Relaxed crystal structures

GaTaO4 (P21212), relaxed in r2SCAN:
{"group": "P2_12_12", "cell": {"a": 4.958, "b": 4.621, "c": 5.626}, "sites": [["Ga", "2a", 0, 0, 0.9367], ["Ta", "2b", 0, 0.5, 0.3997], ["O", "4c", 0.1753, 0.2757, 0.1369], ["O", "4c", 0.33, 0.7349, 0.3688]]}

Ru2Ta3O10 (P21/c), relaxed in r2SCAN:
{"group": "P2_1/c", "cell": {"a": 7.581, "b": 4.829, "c": 10.044, "beta": 111.61}, "sites": [["Ta", "2a", 0, 0, 0], ["Ru", "4e", 0.8037, -0.0002, 0.2015], ["Ta", "4e", 0.6079, 0.0049, 0.3957], ["O", "4e", 0.1762, 0.2903, 0.113], ["O", "4e", 0.9746, 0.2952, 0.3219], ["O", "4e", 0.781, 0.2933, 0.5146], ["O", "4e", 0.3871, 0.3111, 0.9248], ["O", "4e", 0.5691, 0.289, 0.7184]]}

RuW2O6 (P42/mnm), relaxed in r2SCAN:
{"group": "P4_2/mnm", "cell": {"a": 4.828, "c": 8.419}, "sites": [["Ru", "2a", 0, 0, 0], ["W", "4e", 0, 0, 0.3452], ["O", "4f", 0.2855, 0.2855, 0], ["O", "8j", 0.283, 0.283, 0.3264]]}
